Relaxed structures: I4/mmm Ca4Sb2O(001) on Fm-3m SrO(100)

5 cells of Ca4Sb2O(001) on 8 of SrO(100), with [120] along [001]; the film is strained by −1.6% and −1.6% in the plane and +1.0% along its normal. The learned potential PET-MAD placed the film on the substrate, for up to three pairs of terminations. DFT then relaxed up to 6 Å on each side of the interface, with the rest of the substrate held and the rest of the film rigid, and the same atoms of each slab alone.

The interface (60 Ca, 71 O, 30 Sb and 56 Sr atoms), relaxed in r2SCAN+rVV10:
217
Lattice="7.2816 7.2816 0 -7.2816 7.2816 0 0 0 53.76" pbc="T T F"
Sr 0 0 6.85
Sr -3.641 3.641 6.85
Sr 0 3.641 6.85
Sr 3.64 3.641 6.85
O -1.822 5.457 6.921
O 1.819 5.457 6.921
Sr -3.641 7.282 6.85
Sr 0 7.282 6.85
Sr 3.64 7.282 6.85
O -5.462 9.098 6.921
O -1.821 9.098 6.921
O 1.819 9.098 6.921
O 5.46 9.098 6.921
Sr 0 10.922 6.85
O -1.821 12.738 6.921
O 1.819 12.738 6.921
O -0.001 0.001 9.402
Sr -1.82 1.822 9.4
Sr 1.821 1.822 9.4
O -3.642 3.642 9.402
O -0.001 3.642 9.402
O 3.639 3.642 9.402
Sr -5.461 5.463 9.4
Sr -1.82 5.463 9.4
Sr 1.821 5.463 9.4
Sr 5.462 5.463 9.4
O -3.642 7.283 9.402
O -0.001 7.283 9.402
O 3.639 7.283 9.402
Sr -1.82 9.104 9.4
Sr 1.821 9.104 9.4
O -0.001 10.924 9.402
Sr 0 0 11.982
O -1.82 1.82 11.982
O 1.82 1.82 11.982
Sr -3.641 3.641 11.982
Sr 0 3.641 11.982
Sr 3.641 3.641 11.982
O -5.461 5.461 11.982
O -1.82 5.461 11.982
O 1.82 5.461 11.982
O 5.461 5.461 11.982
Sr -3.641 7.282 11.982
Sr 0 7.282 11.982
Sr 3.641 7.282 11.982
O -1.82 9.102 11.982
O 1.82 9.102 11.982
Sr 0 10.922 11.982
O 0 0 14.556
Sr -1.82 1.82 14.556
Sr 1.82 1.82 14.556
O -3.641 3.641 14.556
O 0 3.641 14.556
O 3.641 3.641 14.556
Sr -5.461 5.461 14.556
Sr -1.82 5.461 14.556
Sr 1.82 5.461 14.556
Sr 5.461 5.461 14.556
O -3.641 7.282 14.556
O 0 7.282 14.556
O 3.641 7.282 14.556
Sr -1.82 9.102 14.556
Sr 1.82 9.102 14.556
O 0 10.922 14.556
Sr 0 0 17.131
O -1.82 1.82 17.131
O 1.82 1.82 17.131
Sr -3.641 3.641 17.131
Sr 0 3.641 17.131
Sr 3.641 3.641 17.131
O -5.461 5.461 17.131
O -1.82 5.461 17.131
O 1.82 5.461 17.131
O 5.461 5.461 17.131
Sr -3.641 7.282 17.131
Sr 0 7.282 17.131
Sr 3.641 7.282 17.131
O -1.82 9.102 17.131
O 1.82 9.102 17.131
Sr 0 10.922 17.131
O 0.001 0.001 19.63
Sr 1.819 1.846 19.641
Sr -5.433 5.466 19.64
Sr 5.437 9.099 19.639
Sr -1.814 12.715 19.638
O -3.64 3.641 19.74
O -0.057 3.704 19.723
O 3.579 7.221 19.722
O -3.575 7.34 19.724
O -3.637 10.921 19.74
O 0.062 10.857 19.723
Sr 1.789 5.434 19.774
Sr -1.845 5.494 19.776
Sr -1.784 9.126 19.774
Sr 1.848 9.068 19.771
O 0.003 7.281 19.861
O 1.727 1.861 22.003
O -5.42 5.562 22.002
O 5.418 9.008 21.999
O -1.719 12.699 21.998
Sr -0.001 0.003 22.09
Sr -0.115 3.452 22.32
Sr 3.832 7.158 22.316
Sr -3.829 7.397 22.323
Sr -3.631 10.919 22.31
Sr 3.645 10.916 22.31
Sr 0.124 11.113 22.319
Sr 0.008 7.282 22.497
O 1.695 5.238 22.625
O -2.035 5.592 22.626
O 2.049 8.96 22.628
O -1.673 9.321 22.629
Ca 1.594 4.7 24.927
Ca -2.555 5.693 24.929
Ca 2.59 8.85 24.931
Ca -1.562 9.845 24.931
Sb -1.402 2.886 25.566
Sb 4.404 5.848 25.565
Ca -7.257 7.269 25.59
Sb -4.366 8.694 25.569
Sb 1.443 11.655 25.568
Sb 0.018 7.271 25.786
O -7.261 7.27 27.848
Ca -3.619 3.628 27.914
Ca 5.07 8.024 27.949
Ca -3.62 10.911 27.914
Ca 0.775 2.221 27.951
Ca -0.698 5.071 28.003
Ca -5.028 6.515 27.953
Ca 2.22 6.55 28.002
Ca -2.178 7.989 28.003
Ca 0.74 9.469 28.002
Ca -0.734 12.319 27.951
O 1.494 4.369 28.131
O -2.88 5.796 28.131
O 2.921 8.743 28.128
O -1.453 10.171 28.128
Sb -1.435 2.901 30.214
Sb 4.39 5.813 30.214
Sb 0.021 7.27 30.214
Sb -4.347 8.726 30.214
Sb 1.478 11.639 30.214
Ca 1.477 4.356 30.655
Ca -2.892 5.812 30.655
Ca -7.261 7.269 30.655
Ca 2.933 8.725 30.655
Ca -1.435 10.181 30.655
Ca -1.436 2.9 33.4
Ca 4.389 5.812 33.4
Ca 0.02 7.269 33.4
Ca -4.349 8.725 33.4
Ca 1.477 11.638 33.4
Sb 1.477 4.356 33.842
Sb -2.892 5.812 33.842
Sb -7.261 7.269 33.842
Sb 2.933 8.725 33.842
Sb -1.435 10.181 33.842
Ca 0.748 2.171 36.131
O -1.436 2.901 36.13
Ca -3.621 3.628 36.131
Ca -0.707 5.084 36.129
O 4.389 5.814 36.13
Ca -5.076 6.541 36.129
Ca 2.204 6.54 36.131
O 0.02 7.27 36.13
Ca -2.165 7.997 36.131
Ca 5.118 7.997 36.129
O -4.349 8.726 36.13
Ca 0.749 9.453 36.129
Ca -3.62 10.91 36.129
O 1.476 11.639 36.13
Ca -0.708 12.366 36.131
Sb 1.478 4.357 38.419
Sb -2.891 5.813 38.419
Sb -7.26 7.27 38.419
Sb 2.934 8.726 38.419
Sb -1.435 10.182 38.419
Ca -1.435 2.9 38.86
Ca 4.39 5.812 38.86
Ca 0.021 7.269 38.86
Ca -4.348 8.725 38.86
Ca 1.477 11.638 38.86
Ca 1.477 4.356 41.605
Ca -2.892 5.812 41.605
Ca -7.261 7.269 41.605
Ca 2.933 8.725 41.605
Ca -1.436 10.181 41.605
Sb -1.435 2.9 42.047
Sb 4.39 5.812 42.047
Sb 0.021 7.269 42.047
Sb -4.348 8.725 42.047
Sb 1.477 11.638 42.047
Ca 0.747 2.17 44.341
Ca -3.622 3.626 44.341
Ca -0.708 5.084 44.342
Ca -5.077 6.54 44.342
Ca 2.204 6.539 44.341
Ca -2.166 7.995 44.341
Ca 5.117 7.997 44.342
Ca 0.748 9.453 44.342
Ca -3.621 10.909 44.342
Ca -0.709 12.364 44.341
O 1.476 4.356 44.404
O -2.893 5.812 44.404
O -7.262 7.269 44.404
O 2.932 8.725 44.404
O -1.436 10.181 44.404
Sb -1.438 2.902 46.654
Sb 4.387 5.814 46.654
Sb 0.018 7.271 46.654
Sb -4.351 8.727 46.654
Sb 1.475 11.64 46.654
Ca 1.475 4.357 46.91
Ca -2.894 5.813 46.91
Ca -7.263 7.269 46.91
Ca 2.931 8.726 46.91
Ca -1.438 10.182 46.91

The strained slab of I4/mmm Ca4Sb2O(001) alone (60 Ca, 15 O and 30 Sb atoms), relaxed in r2SCAN+rVV10:
105
Lattice="7.2816 7.2816 0 -7.2816 7.2816 0 0 0 35.84" pbc="T T F"
Ca 1.487 4.354 7.135
Ca -2.884 5.81 7.137
Ca -7.254 7.269 7.137
Ca 2.94 8.724 7.138
Ca -1.427 10.181 7.137
Sb -1.427 2.901 7.393
Sb 4.397 5.813 7.392
Sb 0.029 7.269 7.392
Sb -4.341 8.725 7.393
Sb 1.484 11.638 7.393
O 1.487 4.354 9.641
O -2.884 5.81 9.637
O -7.253 7.267 9.638
O 2.942 8.723 9.637
O -1.427 10.18 9.638
Ca 0.758 2.169 9.709
Ca -3.609 3.624 9.707
Ca -0.697 5.082 9.704
Ca -5.067 6.537 9.707
Ca 2.215 6.536 9.707
Ca -2.156 7.995 9.704
Ca 5.127 7.994 9.707
Ca 0.758 9.451 9.704
Ca -3.611 10.907 9.708
Ca -0.698 12.363 9.707
Sb -1.426 2.899 12.009
Sb 4.4 5.811 12.009
Sb 0.031 7.268 12.009
Sb -4.338 8.724 12.009
Sb 1.487 11.637 12.009
Ca 1.486 4.354 12.45
Ca -2.883 5.81 12.45
Ca -7.252 7.267 12.45
Ca 2.942 8.723 12.45
Ca -1.426 10.179 12.45
Ca -1.427 2.898 15.195
Ca 4.398 5.81 15.195
Ca 0.029 7.267 15.195
Ca -4.34 8.723 15.195
Ca 1.486 11.636 15.195
Sb 1.486 4.354 15.637
Sb -2.883 5.811 15.637
Sb -7.252 7.267 15.637
Sb 2.943 8.723 15.637
Sb -1.426 10.179 15.637
Ca 0.757 2.169 17.927
O -1.427 2.899 17.925
Ca -3.612 3.626 17.927
Ca -0.698 5.082 17.924
O 4.398 5.811 17.925
Ca -5.067 6.539 17.924
Ca 2.213 6.538 17.927
O 0.029 7.268 17.925
Ca -2.156 7.995 17.927
Ca 5.127 7.995 17.924
O -4.34 8.724 17.925
Ca 0.758 9.451 17.924
Ca -3.611 10.908 17.924
O 1.485 11.637 17.925
Ca -0.699 12.364 17.927
Sb 1.487 4.355 20.214
Sb -2.882 5.811 20.214
Sb -7.251 7.268 20.214
Sb 2.943 8.724 20.214
Sb -1.426 10.18 20.214
Ca -1.426 2.898 20.655
Ca 4.399 5.81 20.655
Ca 0.03 7.267 20.655
Ca -4.339 8.723 20.655
Ca 1.486 11.636 20.655
Ca 1.486 4.354 23.4
Ca -2.883 5.81 23.4
Ca -7.252 7.267 23.4
Ca 2.942 8.723 23.4
Ca -1.427 10.179 23.4
Sb -1.426 2.898 23.842
Sb 4.399 5.811 23.842
Sb 0.03 7.267 23.842
Sb -4.339 8.723 23.842
Sb 1.486 11.636 23.842
Ca 0.756 2.168 26.136
Ca -3.613 3.624 26.136
Ca -0.699 5.082 26.137
Ca -5.068 6.538 26.137
Ca 2.213 6.537 26.136
Ca -2.156 7.993 26.136
Ca 5.126 7.995 26.137
Ca 0.757 9.451 26.137
Ca -3.612 10.907 26.137
Ca -0.7 12.362 26.136
O 1.485 4.354 26.199
O -2.884 5.81 26.199
O -7.253 7.267 26.199
O 2.941 8.723 26.199
O -1.427 10.179 26.199
Sb -1.429 2.9 28.449
Sb 4.396 5.812 28.449
Sb 0.027 7.269 28.449
Sb -4.341 8.725 28.449
Sb 1.484 11.638 28.449
Ca 1.484 4.355 28.705
Ca -2.885 5.811 28.705
Ca -7.254 7.267 28.705
Ca 2.94 8.724 28.705
Ca -1.429 10.18 28.705
